Relaxed crystal structures

BiGaO4 (I41md), relaxed in r2SCAN:
{"group": "I4_1md", "cell": {"a": 6.722, "c": 6.282}, "sites": [["Bi", "4a", 0, 0, 0], ["Ga", "4a", 0, 0, 0.4865], ["O", "8b", 0, 0.3122, 0.9814], ["O", "8b", 0, 0.3018, 0.5033]]}

Bi2Ge2O7 (Fd-3m), relaxed in SCAN:
{"group": "Fd-3m", "origin": 2, "cell": {"a": 10.166}, "sites": [["Bi", "16d", 0.5, 0.5, 0.5], ["Ge", "16c", 0, 0, 0], ["O", "48f", 0.321, 0.125, 0.125], ["O", "8b", 0.375, 0.375, 0.375]]}

BiPt3O4 (Pm-3n), relaxed in r2SCAN:
{"group": "Pm-3n", "cell": {"a": 5.934}, "sites": [["Bi", "2a", 0, 0, 0], ["Pt", "6c", 0.25, 0, 0.5], ["O", "8e", 0.25, 0.25, 0.25]]}

BiRhO3 (Cmcm), relaxed in SCAN:
{"group": "Cmcm", "cell": {"a": 3.26, "b": 9.953, "c": 7.488}, "sites": [["Bi", "4c", 0, 0.2618, 0.25], ["Rh", "4a", 0, 0, 0], ["O", "4c", 0, 0.9209, 0.25], ["O", "8f", 0, 0.3718, 0.5292]]}

BiPtRh2O6 (Cmmm), relaxed in r2SCAN:
{"group": "Cmmm", "cell": {"a": 7.235, "b": 10.162, "c": 3.254}, "sites": [["Bi", "2b", 0.5, 0, 0], ["Pt", "2a", 0, 0, 0], ["Rh", "4f", 0.25, 0.25, 0.5], ["O", "4j", 0, 0.3344, 0.5], ["O", "8p", 0.2031, 0.1307, 0]]}

BiPtIr2O6 (Cmmm), relaxed in r2SCAN:
{"group": "Cmmm", "cell": {"a": 7.233, "b": 10.2, "c": 3.3}, "sites": [["Bi", "2b", 0.5, 0, 0], ["Pt", "2a", 0, 0, 0], ["Ir", "4f", 0.25, 0.25, 0.5], ["O", "4j", 0, 0.3355, 0.5], ["O", "8p", 0.2047, 0.1327, 0]]}

BiPdIr2O6 (Cmmm), relaxed in r2SCAN:
{"group": "Cmmm", "cell": {"a": 7.219, "b": 10.233, "c": 3.285}, "sites": [["Bi", "2b", 0.5, 0, 0], ["Pd", "2a", 0, 0, 0], ["Ir", "4f", 0.25, 0.25, 0.5], ["O", "4j", 0, 0.3351, 0.5], ["O", "8p", 0.207, 0.1331, 0]]}

BiRh2IrO6 (Cmmm), relaxed in r2SCAN:
{"group": "Cmmm", "cell": {"a": 7.229, "b": 10.21, "c": 3.211}, "sites": [["Bi", "2b", 0.5, 0, 0], ["Ir", "2a", 0, 0, 0], ["Rh", "4f", 0.25, 0.25, 0.5], ["O", "4j", 0, 0.3348, 0.5], ["O", "8p", 0.1994, 0.1298, 0]]}

BiPtRhIrO6 (P2/m), relaxed in r2SCAN:
{"group": "P2/m", "cell": {"a": 6.221, "b": 3.278, "c": 6.273, "beta": 109.23}, "sites": [["Bi", "1g", 0.5, 0, 0.5], ["Pt", "1a", 0, 0, 0], ["Rh", "1f", 0, 0.5, 0.5], ["Ir", "1e", 0.5, 0.5, 0], ["O", "2n", 0.6621, 0.5, 0.3319], ["O", "2m", 0.0745, 0, 0.3343], ["O", "2m", 0.337, 0, 0.0701]]}

BiPtRhIrO6 (Cccm), relaxed in r2SCAN:
{"group": "Cccm", "cell": {"a": 7.237, "b": 10.186, "c": 6.551}, "sites": [["Bi", "4b", 0, 0.5, 0.25], ["Pt", "4a", 0, 0, 0.25], ["Ir", "4e", 0.25, 0.25, 0], ["Rh", "4f", 0.25, 0.75, 0], ["O", "8l", 0.0022, 0.3349, 0], ["O", "16m", 0.2041, 0.1317, 0.2489]]}

BiPtRhIrO6 (C2), relaxed in r2SCAN:
{"group": "C2", "cell": {"a": 5.653, "b": 9.32, "c": 5.734, "beta": 111.17}, "sites": [["Bi", "2b", 0, 0, 0.5], ["Pt", "2a", 0, 0.5013, 0], ["Rh", "2a", 0, 0.1693, 0], ["Ir", "2a", 0, 0.8337, 0], ["O", "4c", 0.2048, 0.0022, 0.2029], ["O", "4c", 0.2422, 0.3398, 0.1804], ["O", "4c", 0.2408, 0.6632, 0.1792]]}
